Relaxed structures from a DFT study of these cases:
- bis(cyclopentadienyl)cobalt adsorbed on a full inhibitor layer of (dimethylamino)trimethylsilane (bound by SiMe3(NMe2) → SiC5H14N* + ½ H2; 2.0 per nm²) on bare Co(0001)
- the reaction CoCp2 → C10H9Co* + H* (by C-H scission; CoCp2 = bis(cyclopentadienyl)cobalt) at a full inhibitor layer of (dimethylamino)trimethylsilane (bound by SiMe3(NMe2) → SiC5H14N* + ½ H2; 2.0 per nm²) on bare Co(0001)
- the reaction [C5H14NSi]* + CoCp2 → C5H5* + [C5H14NSi]Co(C5H5)* (CoCp2 = bis(cyclopentadienyl)cobalt) at a full inhibitor layer of (dimethylamino)trimethylsilane (bound by SiMe3(NMe2) → SiC5H14N* + ½ H2; 2.0 per nm²) on bare Co(0001)
- bis(cyclopentadienyl)cobalt adsorbed on a full inhibitor layer of (dimethylamino)trimethylsilane (bound by SiMe3(NMe2) → SiC5H14N* + ½ H2; 2.0 per nm²), less one molecule per cell, on bare Co(0001)
- the reaction CoCp2 → C10H9Co* + H* (by C-H scission; CoCp2 = bis(cyclopentadienyl)cobalt) at a full inhibitor layer of (dimethylamino)trimethylsilane (bound by SiMe3(NMe2) → SiC5H14N* + ½ H2; 2.0 per nm²), less one molecule per cell, on bare Co(0001)
- the reaction CoCp2 → Co(C5H5)* + C5H5* (CoCp2 = bis(cyclopentadienyl)cobalt) at a full inhibitor layer of (dimethylamino)trimethylsilane (bound by SiMe3(NMe2) → SiC5H14N* + ½ H2; 2.0 per nm²), less one molecule per cell, on bare Co(0001)
- the reaction [C5H14NSi]* + CoCp2 → C5H5* + [C5H14NSi]Co(C5H5)* (CoCp2 = bis(cyclopentadienyl)cobalt) at a full inhibitor layer of (dimethylamino)trimethylsilane (bound by SiMe3(NMe2) → SiC5H14N* + ½ H2; 2.0 per nm²), less one molecule per cell, on bare Co(0001)

They can include metastable forms and reference structures, such as a clean host or a free molecule. Learned potentials proposed many of the starting structures, and made any amorphous part.

A slab (C25Co113H52N3Si3, net moment 201.5 μB), relaxed in r2SCAN+rVV10 with the first 56 atoms held:
196
Lattice="13.0347 0 0 -6.5174 11.2884 0 0 0 27.5" pbc="T T F"
Co 3.724 0.537 6
Co 10.242 0.537 6
Co -0.466 1.344 6
Co 6.052 1.344 6
Co 1.862 2.15 6
Co 8.38 2.15 6
Co 4.19 2.957 6
Co 10.707 2.957 6
Co 0 3.763 6
Co 6.517 3.763 6
Co 2.328 4.569 6
Co 8.845 4.569 6
Co -1.862 5.375 6
Co 4.655 5.375 6
Co 0.465 6.182 6
Co 6.983 6.182 6
Co -3.724 6.988 6
Co 2.793 6.988 6
Co -1.397 7.794 6
Co 5.121 7.794 6
Co 0.931 8.601 6
Co 7.448 8.601 6
Co -3.259 9.407 6
Co 3.259 9.407 6
Co -0.931 10.213 6
Co 5.586 10.213 6
Co -5.121 11.02 6
Co 1.397 11.02 6
Co 5.121 0.269 8.001
Co 11.638 0.269 8.001
Co 0.931 1.075 8.001
Co 7.448 1.075 8.001
Co 3.259 1.881 8.001
Co 9.776 1.881 8.001
Co -0.931 2.688 8.001
Co 5.586 2.688 8.001
Co 1.397 3.494 8.001
Co 7.914 3.494 8.001
Co 3.724 4.3 8.001
Co 10.242 4.3 8.001
Co -0.465 5.107 8.001
Co 6.052 5.107 8.001
Co 1.862 5.913 8.001
Co 8.38 5.913 8.001
Co -2.328 6.719 8.001
Co 4.19 6.719 8.001
Co 0 7.526 8.001
Co 6.517 7.526 8.001
Co -4.19 8.332 8.001
Co 2.328 8.332 8.001
Co -1.862 9.138 8.001
Co 4.655 9.138 8.001
Co 0.466 9.945 8.001
Co 6.983 9.945 8.001
Co -3.724 10.751 8.001
Co 2.793 10.751 8.001
Co 10.248 0.55 10.038
Co -0.458 1.348 10.025
Co 1.875 2.155 10.045
Co 8.375 2.154 10.049
Co 6.525 3.764 10.044
Co 2.343 4.57 10.031
Co 6.992 6.184 10.035
Co -1.397 7.799 10.049
Co 0.951 8.607 10.047
Co 7.461 8.601 10.039
Co -5.106 11.023 10.045
Co 1.41 11.022 10.038
Co 3.745 0.544 10.111
Co 6.034 1.326 10.1
Co 4.19 2.96 10.057
Co 10.708 2.973 10.066
Co -0.004 3.791 10.088
Co 8.865 4.568 10.061
Co -1.844 5.376 10.111
Co 4.661 5.4 10.059
Co 0.444 6.163 10.081
Co -3.701 6.989 10.05
Co 2.795 6.995 10.065
Co 5.121 7.813 10.105
Co -3.252 9.43 10.059
Co 3.289 9.406 10.109
Co -0.932 10.247 10.09
Co 5.577 10.19 10.084
Co 11.64 0.263 11.943
Co 0.909 1.078 11.934
Co 1.413 3.493 11.95
Co 1.859 5.883 11.929
Co 8.37 5.909 11.941
Co 0.028 7.559 11.939
Co -4.166 8.345 11.941
Co 7.455 1.087 11.968
Co 3.25 1.901 12.021
Co 9.778 1.895 11.958
Co -0.921 2.662 11.956
Co 5.605 2.723 11.961
Co 7.928 3.496 11.981
Co 3.739 4.316 11.956
Co 6.054 5.113 11.96
Co -2.33 6.715 12.034
Co 4.192 6.735 12.04
Co 6.57 7.522 11.953
Co 2.345 8.331 12.029
Co -1.842 9.122 11.954
Co 0.475 9.959 11.965
Co 7.003 9.952 11.953
Co -3.727 10.759 12.037
Co 2.784 10.798 11.95
Co 10.245 4.297 12.055
Co -0.437 5.095 12.238
Co 5.138 0.266 12.279
Co 4.689 9.15 12.258
C 3.517 0.682 13.748
C -1.975 5.441 13.799
C 3.608 8.041 13.761
H 3.055 1.639 14.069
H 5.3 2.575 14.125
H -2.624 4.614 14.145
H 3.945 7.042 14.109
H -0.277 7.387 14.124
H 2.551 8.144 14.088
H -3.705 11.178 14.069
H -2.442 6.37 14.172
H 7.478 7.77 14.239
H 2.792 10.45 14.157
H -0.616 1.835 14.282
N -0.6 5.305 14.324
H -2.477 8.609 14.315
N 4.429 9.12 14.344
N 4.841 0.515 14.368
H 6.31 6.48 14.523
H 2.068 3.775 14.562
H 0.586 9.617 14.736
H 10.891 2.515 14.842
C -0.076 6.577 14.841
C 3.626 10.247 14.844
C 5.368 1.787 14.89
H 4.24 11.145 14.899
H 1.005 6.509 14.979
C 6.794 7.345 14.987
C -1.087 2.395 15.1
H 6.418 1.683 15.167
H -6.126 10.684 15.227
H 8.112 4.642 15.265
C -2.645 9.081 15.29
H -3.703 9.35 15.339
Si -0.227 3.994 15.487
C 1.625 3.794 15.565
Si 5.609 8.625 15.595
Si -1.526 10.529 15.619
C 0.263 10.034 15.696
H 4.791 2.134 15.756
H -0.553 6.857 15.79
H 7.401 6.977 15.821
H 3.187 10.029 15.827
H 0.895 10.899 15.912
H -1.026 1.774 16.001
H 1.871 2.85 16.061
C 7.686 4.143 16.125
H 2.105 4.599 16.129
H -2.46 8.332 16.068
C 6.539 10.156 16.113
H 5.662 5.049 16.297
H 0.434 9.288 16.477
H 3.878 7.188 16.642
C 6.402 4.352 16.659
H -5.632 9.884 16.727
H 5.924 10.847 16.693
H 9.344 2.784 16.786
C 8.338 3.149 16.935
C 4.602 7.918 17.016
H -1.961 4.679 17.114
H 3.464 0.434 17.176
C -0.881 4.518 17.165
C -2.068 11.254 17.261
H 5.148 0.713 17.643
H -0.417 5.421 17.566
H -3.108 6.621 17.635
H 4.047 8.685 17.56
H 5.245 7.397 17.729
C 6.259 3.494 17.805
C 7.423 2.687 17.918
H -0.708 3.713 17.884
H -2.149 10.456 18.005
Co 7.839 4.76 18.14
H 7.478 7.632 18.05
H 5.386 3.439 18.439
C 9.226 6.301 18.391
C 7.942 6.837 18.611
H 7.623 1.956 18.686
H -2.688 4.663 19.441
C 9.45 5.255 19.359
C 7.331 6.064 19.647
H 6.327 6.195 20.021
C 8.299 5.146 20.164
H 8.139 4.438 20.961

A slab (C15Co112H42N3Si3, net moment 200.5 μB), relaxed in r2SCAN+rVV10 with the first 56 atoms held:
175
Lattice="13.0347 0 0 -6.5174 11.2884 0 0 0 25" pbc="T T F"
Co 3.724 0.537 6
Co 10.242 0.537 6
Co -0.466 1.344 6
Co 6.052 1.344 6
Co 1.862 2.15 6
Co 8.38 2.15 6
Co 4.19 2.957 6
Co 10.707 2.957 6
Co 0 3.763 6
Co 6.517 3.763 6
Co 2.328 4.569 6
Co 8.845 4.569 6
Co -1.862 5.375 6
Co 4.655 5.375 6
Co 0.465 6.182 6
Co 6.983 6.182 6
Co -3.724 6.988 6
Co 2.793 6.988 6
Co -1.397 7.794 6
Co 5.121 7.794 6
Co 0.931 8.601 6
Co 7.448 8.601 6
Co -3.259 9.407 6
Co 3.259 9.407 6
Co -0.931 10.213 6
Co 5.586 10.213 6
Co -5.121 11.02 6
Co 1.397 11.02 6
Co 5.121 0.269 8.001
Co 11.638 0.269 8.001
Co 0.931 1.075 8.001
Co 7.448 1.075 8.001
Co 3.259 1.881 8.001
Co 9.776 1.881 8.001
Co -0.931 2.688 8.001
Co 5.586 2.688 8.001
Co 1.397 3.494 8.001
Co 7.914 3.494 8.001
Co 3.724 4.3 8.001
Co 10.242 4.3 8.001
Co -0.465 5.107 8.001
Co 6.052 5.107 8.001
Co 1.862 5.913 8.001
Co 8.38 5.913 8.001
Co -2.328 6.719 8.001
Co 4.19 6.719 8.001
Co 0 7.526 8.001
Co 6.517 7.526 8.001
Co -4.19 8.332 8.001
Co 2.328 8.332 8.001
Co -1.862 9.138 8.001
Co 4.655 9.138 8.001
Co 0.466 9.945 8.001
Co 6.983 9.945 8.001
Co -3.724 10.751 8.001
Co 2.793 10.751 8.001
Co 10.249 0.549 10.038
Co -0.457 1.348 10.027
Co 1.874 2.154 10.049
Co 8.376 2.155 10.046
Co 6.525 3.765 10.041
Co 2.342 4.569 10.033
Co 6.991 6.185 10.035
Co -3.703 6.991 10.05
Co -1.396 7.801 10.046
Co 0.952 8.607 10.046
Co 7.46 8.602 10.041
Co -5.106 11.023 10.049
Co 1.412 11.021 10.037
Co 3.745 0.545 10.112
Co 6.034 1.326 10.097
Co 4.189 2.96 10.058
Co 10.708 2.974 10.064
Co -0.004 3.79 10.089
Co 8.865 4.57 10.058
Co -1.843 5.377 10.108
Co 4.66 5.399 10.059
Co 0.444 6.162 10.081
Co 2.794 6.993 10.067
Co 5.119 7.811 10.104
Co -3.253 9.431 10.06
Co 3.29 9.405 10.109
Co -0.931 10.248 10.091
Co 5.577 10.19 10.085
Co 11.64 0.263 11.945
Co 0.909 1.079 11.941
Co 1.855 5.88 11.932
Co 8.367 5.913 11.941
Co 0.029 7.558 11.938
Co -4.17 8.348 11.946
Co 7.458 1.086 11.962
Co 3.252 1.901 12.026
Co 9.779 1.895 11.957
Co -0.923 2.663 11.957
Co 5.606 2.725 11.956
Co 1.412 3.492 11.954
Co 7.928 3.497 11.974
Co 3.738 4.315 11.957
Co 10.24 4.3 12.048
Co 6.053 5.115 11.96
Co -2.33 6.721 12.026
Co 4.191 6.731 12.041
Co 6.568 7.523 11.955
Co 2.348 8.328 12.03
Co -1.842 9.125 11.952
Co 0.479 9.958 11.964
Co 7.001 9.952 11.96
Co -3.725 10.763 12.038
Co 2.787 10.795 11.95
Co -0.442 5.09 12.241
Co 5.144 0.27 12.277
Co 4.695 9.143 12.258
C 3.534 0.694 13.759
C -1.984 5.468 13.781
C 3.621 8.027 13.771
H 3.079 1.651 14.085
H 5.294 2.588 14.128
H -2.655 4.659 14.125
H -2.437 6.408 14.143
H 3.953 7.029 14.121
H -0.23 7.373 14.098
H 2.568 8.145 14.1
H 2.838 10.458 14.134
H -3.681 11.193 14.093
H -0.789 1.865 14.347
N -0.618 5.302 14.32
H 7.364 7.349 14.267
H -2.302 8.573 14.29
N 4.455 9.104 14.333
N 4.867 0.524 14.367
H 1.938 3.65 14.639
H 0.627 9.64 14.742
C -0.051 6.562 14.821
C 3.658 10.236 14.833
C 5.409 1.794 14.88
H 10.735 2.575 14.924
H 6.096 6.282 14.876
H 1.028 6.458 14.949
H -5.877 10.507 14.863
H 4.279 11.128 14.907
H 6.474 1.691 15.09
C 6.69 7.168 15.114
C -1.243 2.437 15.165
C -2.565 9.056 15.238
H -3.628 9.294 15.188
Si -0.337 4.014 15.536
C 1.502 3.733 15.642
Si 5.681 8.656 15.565
Si -1.495 10.529 15.607
C 0.299 10.058 15.7
H 4.874 2.127 15.78
H -0.51 6.867 15.77
H 3.201 10.01 15.804
C 6.762 10.152 15.822
H 0.931 10.922 15.917
H 7.319 6.923 15.979
H -2.424 8.326 16.042
H 11.85 1.824 16.072
H 1.707 2.8 16.175
H 2.022 4.538 16.167
H 6.222 10.976 16.29
H 0.469 9.312 16.483
H -5.431 9.897 16.471
H 3.964 7.502 16.944
H 3.45 0.404 17.141
H -2.03 4.994 17.075
C 4.748 8.239 17.14
C -0.999 4.643 17.177
C -2.081 11.23 17.245
H -0.405 5.456 17.598
H 4.283 9.107 17.611
H 5.114 0.687 17.663
H -1.004 3.83 17.907
H 5.433 7.797 17.868
H -2.177 10.423 17.976

A slab (C25Co113H52N3Si3, net moment 203.1 μB), relaxed in r2SCAN+rVV10 with the first 56 atoms held:
196
Lattice="13.0347 0 0 -6.5174 11.2884 0 0 0 27.5" pbc="T T F"
Co 3.724 0.537 6
Co 10.242 0.537 6
Co -0.466 1.344 6
Co 6.052 1.344 6
Co 1.862 2.15 6
Co 8.38 2.15 6
Co 4.19 2.957 6
Co 10.707 2.957 6
Co 0 3.763 6
Co 6.517 3.763 6
Co 2.328 4.569 6
Co 8.845 4.569 6
Co -1.862 5.375 6
Co 4.655 5.375 6
Co 0.465 6.182 6
Co 6.983 6.182 6
Co -3.724 6.988 6
Co 2.793 6.988 6
Co -1.397 7.794 6
Co 5.121 7.794 6
Co 0.931 8.601 6
Co 7.448 8.601 6
Co -3.259 9.407 6
Co 3.259 9.407 6
Co -0.931 10.213 6
Co 5.586 10.213 6
Co -5.121 11.02 6
Co 1.397 11.02 6
Co 5.121 0.269 8.001
Co 11.638 0.269 8.001
Co 0.931 1.075 8.001
Co 7.448 1.075 8.001
Co 3.259 1.881 8.001
Co 9.776 1.881 8.001
Co -0.931 2.688 8.001
Co 5.586 2.688 8.001
Co 1.397 3.494 8.001
Co 7.914 3.494 8.001
Co 3.724 4.3 8.001
Co 10.242 4.3 8.001
Co -0.465 5.107 8.001
Co 6.052 5.107 8.001
Co 1.862 5.913 8.001
Co 8.38 5.913 8.001
Co -2.328 6.719 8.001
Co 4.19 6.719 8.001
Co 0 7.526 8.001
Co 6.517 7.526 8.001
Co -4.19 8.332 8.001
Co 2.328 8.332 8.001
Co -1.862 9.138 8.001
Co 4.655 9.138 8.001
Co 0.466 9.945 8.001
Co 6.983 9.945 8.001
Co -3.724 10.751 8.001
Co 2.793 10.751 8.001
Co 10.273 0.526 10.043
Co 8.341 2.176 10.031
Co 4.183 2.956 10.044
Co 4.657 5.391 10.032
Co 7.004 6.204 10.046
Co -3.719 6.989 10.033
Co -1.382 7.8 10.021
Co 0.937 8.608 10.04
Co 7.439 8.618 10.047
Co -3.253 9.425 10.05
Co -5.109 11.027 10.043
Co 1.415 11.023 10.03
Co 3.739 0.539 10.101
Co -0.486 1.33 10.058
Co 6.02 1.312 10.083
Co 1.872 2.166 10.055
Co 10.696 2.994 10.062
Co 0.024 3.768 10.052
Co 6.539 3.763 10.054
Co 2.328 4.59 10.085
Co 8.857 4.558 10.131
Co -1.85 5.355 10.082
Co 0.479 6.184 10.081
Co 2.789 6.975 10.09
Co 5.12 7.805 10.069
Co 3.272 9.392 10.073
Co -0.932 10.24 10.091
Co 5.57 10.239 10.129
Co 0.903 1.099 11.93
Co 7.443 1.065 11.943
Co 9.707 1.836 11.875
Co -0.926 2.701 11.939
Co 5.599 2.692 11.935
Co 3.771 4.303 11.938
Co 6.051 5.111 11.895
Co -2.301 6.734 11.913
Co -4.179 8.361 11.928
Co -1.847 9.111 11.948
Co 3.259 1.882 12.024
Co 1.439 3.488 12.017
Co -0.438 5.115 12.017
Co 8.388 5.962 11.997
Co 4.173 6.732 12.02
Co 0.014 7.553 11.958
Co 6.542 7.575 11.996
Co 2.319 8.332 11.972
Co 0.487 9.949 11.967
Co 6.997 9.991 11.967
Co 2.789 10.736 11.953
Co -3.732 10.757 12.019
Co 4.671 9.131 12.088
Co 7.899 3.499 12.16
Co 10.272 4.311 12.186
Co 1.846 5.87 12.153
Co 5.136 0.225 12.251
Co 11.596 0.34 12.27
C 3.547 0.581 13.748
H 4.597 6.624 13.737
C 5.18 7.617 13.707
Co 10.729 2.274 13.809
C 0.883 4.778 13.771
C 8.747 4.977 13.829
H 8.43 6.063 13.796
H 6.252 7.279 13.817
H 1.217 3.716 13.927
H -0.234 4.698 13.887
H 5.309 10.94 13.923
H 3.127 1.551 14.083
H 5.242 2.442 14.13
H -3.684 11.094 14.09
N 4.888 0.378 14.324
H 0.472 7.383 14.318
H -1.567 8.302 14.269
C 7.854 3.995 14.418
H 6.776 4.066 14.417
C 10.074 4.703 14.363
H -2.2 5.466 14.448
H 2.957 9.024 14.357
C 11.466 0.515 14.566
H 4.241 4.332 14.558
H -5.311 9.257 14.63
H -3.193 8.848 14.662
C 5.466 1.628 14.833
H 6.546 1.532 14.902
N 1.373 5.569 14.88
N 4.854 8.315 14.913
C -2.178 8.771 15.049
H 0.886 9.931 15.031
H 2.854 11.15 15.022
H 0.4 1.416 15.117
H 2.955 7.432 15.101
C 3.43 8.418 15.147
C 0.513 6.692 15.18
C 8.609 3.17 15.26
C 9.962 3.588 15.255
C 10.276 0.336 15.369
C -0.609 1.182 15.419
H -0.514 6.373 15.399
H 4.642 5.764 15.511
C 4.177 4.782 15.557
Si -1.465 10.396 15.584
C 7.445 9.483 15.667
H -5.871 10.535 15.714
H 5.041 1.91 15.806
H 2.142 2.421 15.836
H 7.137 6.146 15.767
H 8.237 2.347 15.851
H -2.201 8.095 15.911
C 0.352 10.221 15.942
H 10.7 3.3 15.994
H 0.888 7.254 16.032
Si 2.412 4.884 16.127
H 3.229 8.891 16.107
H 4.765 4.17 16.246
Si 6.047 8.391 16.216
H -4.714 9.327 16.3
H 0.802 11.137 16.328
C 10.534 0.826 16.644
C 1.892 3.158 16.602
C 6.807 6.725 16.632
C 11.855 1.334 16.68
H 0.511 9.439 16.69
H 3.132 0.08 16.841
H 0.823 3.09 16.798
C -2.386 11.007 17.098
H 6.134 6.093 17.215
H 7.695 6.911 17.245
H 9.829 0.855 17.466
H -0.712 1.789 17.543
H 2.426 2.866 17.512
H 2.603 6.985 17.491
H 4.659 0.524 17.614
H 4.736 9.981 17.612
C 2.306 5.949 17.66
C 5.233 9.023 17.766
H -2.51 10.189 17.813
H 1.305 5.947 18.096
H 4.517 8.305 18.172
H 2.989 5.532 18.407
H 6.011 9.171 18.521

A slab (C25Co113H52N3Si3, net moment 200.2 μB), relaxed in r2SCAN+rVV10 with the first 56 atoms held:
196
Lattice="13.0347 0 0 -6.5174 11.2884 0 0 0 27.5" pbc="T T F"
Co 3.724 0.537 6
Co 10.242 0.537 6
Co -0.466 1.344 6
Co 6.052 1.344 6
Co 1.862 2.15 6
Co 8.38 2.15 6
Co 4.19 2.957 6
Co 10.707 2.957 6
Co 0 3.763 6
Co 6.517 3.763 6
Co 2.328 4.569 6
Co 8.845 4.569 6
Co -1.862 5.375 6
Co 4.655 5.375 6
Co 0.465 6.182 6
Co 6.983 6.182 6
Co -3.724 6.988 6
Co 2.793 6.988 6
Co -1.397 7.794 6
Co 5.121 7.794 6
Co 0.931 8.601 6
Co 7.448 8.601 6
Co -3.259 9.407 6
Co 3.259 9.407 6
Co -0.931 10.213 6
Co 5.586 10.213 6
Co -5.121 11.02 6
Co 1.397 11.02 6
Co 5.121 0.269 8.001
Co 11.638 0.269 8.001
Co 0.931 1.075 8.001
Co 7.448 1.075 8.001
Co 3.259 1.881 8.001
Co 9.776 1.881 8.001
Co -0.931 2.688 8.001
Co 5.586 2.688 8.001
Co 1.397 3.494 8.001
Co 7.914 3.494 8.001
Co 3.724 4.3 8.001
Co 10.242 4.3 8.001
Co -0.465 5.107 8.001
Co 6.052 5.107 8.001
Co 1.862 5.913 8.001
Co 8.38 5.913 8.001
Co -2.328 6.719 8.001
Co 4.19 6.719 8.001
Co 0 7.526 8.001
Co 6.517 7.526 8.001
Co -4.19 8.332 8.001
Co 2.328 8.332 8.001
Co -1.862 9.138 8.001
Co 4.655 9.138 8.001
Co 0.466 9.945 8.001
Co 6.983 9.945 8.001
Co -3.724 10.751 8.001
Co 2.793 10.751 8.001
Co -0.463 1.33 10.041
Co 6.527 3.763 10.026
Co 8.848 4.583 10.043
Co 4.66 5.389 10.047
Co -3.714 7 10.038
Co -1.387 7.806 10.037
Co 0.936 8.605 10.038
Co 1.417 11.018 10.046
Co 3.745 0.545 10.104
Co 10.243 0.562 10.11
Co 6.04 1.319 10.086
Co 8.396 2.149 10.056
Co 1.878 2.169 10.059
Co 10.685 2.948 10.059
Co 4.19 2.956 10.052
Co 0.005 3.769 10.073
Co 2.327 4.588 10.078
Co -1.837 5.379 10.053
Co 0.477 6.182 10.094
Co 6.99 6.201 10.052
Co 2.794 6.976 10.083
Co 5.12 7.798 10.083
Co 7.441 8.606 10.059
Co -3.259 9.426 10.058
Co 3.28 9.404 10.08
Co -0.936 10.245 10.092
Co 5.576 10.222 10.103
Co -5.104 11.022 10.05
Co 0.915 1.088 11.932
Co -0.942 2.679 11.91
Co 5.607 2.712 11.944
Co 3.768 4.311 11.941
Co 10.251 4.326 11.949
Co 6.083 5.095 11.928
Co 7.457 1.066 11.966
Co 3.27 1.89 12.033
Co 1.429 3.491 12.011
Co 7.929 3.507 11.976
Co 8.392 5.917 11.956
Co -2.334 6.726 11.953
Co 4.158 6.721 12.034
Co 6.552 7.543 12.023
Co -0.001 7.56 11.965
Co -4.178 8.345 11.955
Co 2.308 8.325 11.964
Co -1.85 9.115 11.957
Co 0.488 9.959 11.963
Co 7 9.979 11.972
Co 2.807 10.718 11.987
Co -3.714 10.759 12.027
Co 11.629 0.274 12.075
Co -0.476 5.117 12.063
Co 1.829 5.87 12.124
Co 4.682 9.117 12.089
Co 9.813 1.906 12.192
Co 5.157 0.247 12.257
H 8.262 2.184 12.991
C 0.818 4.828 13.736
C 5.152 7.572 13.7
C 3.599 0.634 13.763
H -0.324 4.709 13.82
H 4.526 6.608 13.773
H 6.202 7.178 13.815
C 10.538 1.309 13.916
H 1.186 3.779 13.9
H 3.17 1.608 14.082
H 5.363 2.505 14.133
H -3.627 11.153 14.116
H 0.47 7.479 14.288
H -1.775 8.391 14.335
N 4.937 0.444 14.362
H -0.521 2.258 14.445
H 3.034 9.238 14.438
H 10.11 5.005 14.492
H -5.345 9.743 14.497
H 8.641 0.337 14.586
C 11.656 1.678 14.766
H 7.756 3.787 14.759
H 4.201 4.466 14.762
C 9.632 0.674 14.856
C 5.51 1.7 14.867
N 1.221 5.603 14.89
N 4.878 8.319 14.892
H -3.337 8.959 14.909
H 6.584 1.587 15.021
C 0.376 6.751 15.118
H 2.916 7.594 15.071
H -0.684 6.465 15.169
H 7.839 6.904 15.225
C 3.475 8.535 15.164
C -2.283 8.877 15.175
H 0.857 9.836 15.173
C 9.769 4.486 15.381
H -6.307 10.935 15.354
C 8.52 3.84 15.524
C -5.767 9.999 15.479
H 1.755 2.452 15.643
Si -1.483 10.481 15.643
H 5.025 2.022 15.799
Co 10.051 2.468 15.761
C 4.001 4.856 15.766
H 4.419 5.865 15.818
H 0.65 7.259 16.04
H -2.212 8.204 16.039
Si 6.18 8.595 16.032
C 0.313 10.202 16.047
C 10.234 0.507 16.136
C 11.506 1.142 16.085
C 7.278 7.083 16.147
Si 2.18 4.88 16.164
H 3.334 8.937 16.167
H -4.938 10.154 16.175
H 6.728 6.169 16.384
H 0.8 11.11 16.409
C 1.593 3.128 16.487
H 4.541 4.235 16.488
C 10.511 4.279 16.586
H 0.525 3.118 16.718
C 8.476 3.244 16.824
H -1.515 4.621 16.771
H 0.391 9.449 16.837
H 3.234 0.397 16.887
H 12.212 1.229 16.898
H 8.018 7.242 16.94
H 9.781 0.041 16.999
H 7.662 2.656 17.223
C -2.351 11.182 17.156
H 2.127 2.709 17.345
C 9.695 3.544 17.494
H 2.303 6.905 17.619
H 4.79 0.61 17.697
C 1.947 5.877 17.731
C 5.446 8.93 17.721
H 4.852 9.843 17.757
H -2.602 10.377 17.851
H 0.906 5.912 18.064
H 4.823 8.1 18.064
H 6.265 9.044 18.437
H 9.98 3.206 18.479
H 2.534 5.415 18.53
